Relaxed structures from a DFT study of Hf in place of Zr at the 180° domain wall on (010) in polar orthorhombic (Pca21) Hf0.5Zr0.5O2

They can include metastable forms and reference structures, such as a clean host or a free molecule. Learned potentials proposed many of the starting structures, and made any amorphous part.

The defect with the wall at one place (Hf29O112Zr27), relaxed in r2SCAN+rVV10:
168
Lattice="5.0629 5.2509 0 -5.0629 5.2509 0 0.001 0.0001 35.2089" pbc="T T T"
O -1.215 1.372 0.22
O -3.762 6.506 0.222
O 1.301 6.506 0.222
O -1.215 6.622 0.22
Hf 0.078 2.803 1.154
Zr -2.455 5.074 1.16
Zr 2.607 5.074 1.16
Hf 0.078 8.054 1.154
O -3.11 3.271 2.108
O 1.953 3.271 2.108
O -0.569 4.556 2.136
O -0.569 9.807 2.136
O -0.556 1.929 2.877
O -3.1 5.899 2.902
O 1.963 5.9 2.902
O -0.556 7.18 2.878
Hf 0.1 0.17 3.858
Hf 0.1 5.421 3.857
Zr -2.431 7.705 3.851
Zr 2.632 7.705 3.851
O -1.157 3.855 4.821
O -3.704 4.016 4.819
O 1.359 4.016 4.819
O -1.157 9.106 4.821
O -1.158 1.227 5.226
O -1.158 6.478 5.226
O -3.705 6.644 5.229
O 1.358 6.644 5.229
Hf 0.097 2.793 6.191
Zr -2.434 5.083 6.198
Zr 2.628 5.082 6.199
Hf 0.097 8.043 6.191
O -3.129 3.291 7.167
O 1.934 3.291 7.167
O -0.587 4.536 7.194
O -0.586 9.787 7.194
O -0.585 1.911 7.89
O -3.127 5.916 7.917
O 1.935 5.916 7.917
O -0.584 7.162 7.891
Hf 0.099 0.166 8.893
Hf 0.099 5.417 8.893
Zr -2.431 7.709 8.886
Zr 2.632 7.709 8.886
O -1.154 3.848 9.864
O -3.701 4.024 9.862
O 1.362 4.024 9.863
O -1.154 9.099 9.865
O -1.154 1.223 10.259
O -1.154 6.473 10.259
O -3.701 6.649 10.261
O 1.362 6.649 10.261
Hf 0.1 2.792 11.232
Zr -2.431 5.084 11.239
Zr 2.632 5.085 11.239
Hf 0.101 8.043 11.231
O -3.128 3.292 12.209
O 1.934 3.293 12.209
O -0.586 4.535 12.235
O -0.586 9.785 12.235
O -0.587 1.909 12.928
O -0.587 7.159 12.927
O -3.13 5.918 12.954
O 1.934 5.918 12.955
Hf 0.099 0.166 13.933
Hf 0.1 5.417 13.933
Zr -2.43 7.71 13.925
Zr 2.633 7.711 13.927
O -1.152 3.848 14.905
O -3.7 4.025 14.902
O 1.364 4.024 14.905
O -1.153 9.098 14.903
O -1.153 1.224 15.299
O -1.154 6.474 15.298
O -3.699 6.65 15.301
O 1.362 6.65 15.302
Hf 0.106 2.793 16.273
Zr -2.431 5.086 16.278
Zr 2.634 5.083 16.28
Hf 0.099 8.043 16.272
O -3.128 3.296 17.248
O 1.944 3.293 17.256
O -0.582 4.539 17.27
O -0.576 9.795 17.265
O -0.59 1.912 17.968
O -3.124 5.927 17.998
O 1.928 5.924 17.992
O -0.601 7.168 17.97
Hf 0.097 0.17 18.968
Hf 0.095 5.419 18.969
Hf -2.431 7.702 18.967
Zr 2.627 7.709 18.963
O -1.159 3.855 19.932
O -3.707 4.02 19.932
O 1.362 4.01 19.919
O -1.164 9.099 19.922
O -1.158 1.229 20.339
O -1.164 6.486 20.334
O -3.701 6.648 20.334
O 1.355 6.639 20.342
Hf 0.101 2.796 21.299
Zr -2.432 5.081 21.308
Zr 2.629 5.077 21.305
Hf 0.097 8.049 21.299
O -3.1 3.275 22.255
O 1.963 3.275 22.254
O -0.553 4.558 22.276
O -0.557 9.807 22.276
O -0.567 1.932 23.021
O -3.11 5.897 23.049
O 1.955 5.896 23.049
O -0.569 7.183 23.021
Hf 0.076 0.178 24.002
Hf 0.078 5.43 24.002
Zr -2.456 7.701 23.998
Zr 2.607 7.701 23.997
O 1.3 3.881 24.934
O -1.216 3.999 24.936
O 3.847 3.999 24.937
O 1.3 9.132 24.934
O -1.187 1.255 25.383
O -1.187 6.506 25.383
O -3.735 6.624 25.38
O 1.329 6.624 25.38
Hf 0.036 2.804 26.315
Zr -2.494 5.075 26.321
Zr 2.569 5.075 26.321
Hf 0.036 8.055 26.315
O -1.841 3.27 27.266
O -4.382 4.558 27.295
O 0.68 4.558 27.295
O -1.841 8.522 27.267
O 0.67 1.931 28.04
O 0.67 7.182 28.04
O -1.849 5.899 28.065
O 3.214 5.899 28.065
Hf 0.017 0.173 29.019
Hf 0.017 5.423 29.019
Zr -2.514 7.704 29.012
Zr 2.549 7.704 29.012
O 1.275 3.861 29.975
O -1.241 4.011 29.972
O 3.822 4.011 29.972
O 1.275 9.112 29.975
O -1.24 1.385 30.393
O -3.787 6.487 30.391
O 1.276 6.487 30.391
O -1.24 6.636 30.394
Hf 0.018 2.798 31.348
Hf 0.018 8.049 31.348
Zr -2.514 5.079 31.354
Zr 2.549 5.079 31.354
O -1.848 3.273 32.301
O -4.393 4.557 32.326
O 0.67 4.557 32.326
O -1.848 8.524 32.301
O 0.682 1.932 33.071
O -1.84 5.895 33.099
O 3.222 5.895 33.099
O 0.682 7.183 33.071
Zr -2.492 7.699 34.045
Zr 2.571 7.699 34.046
Hf 0.038 0.178 34.052
Hf 0.037 5.429 34.052
O -1.185 3.879 34.983
O -3.732 3.998 34.985
O 1.33 3.998 34.985
O -1.185 9.13 34.983
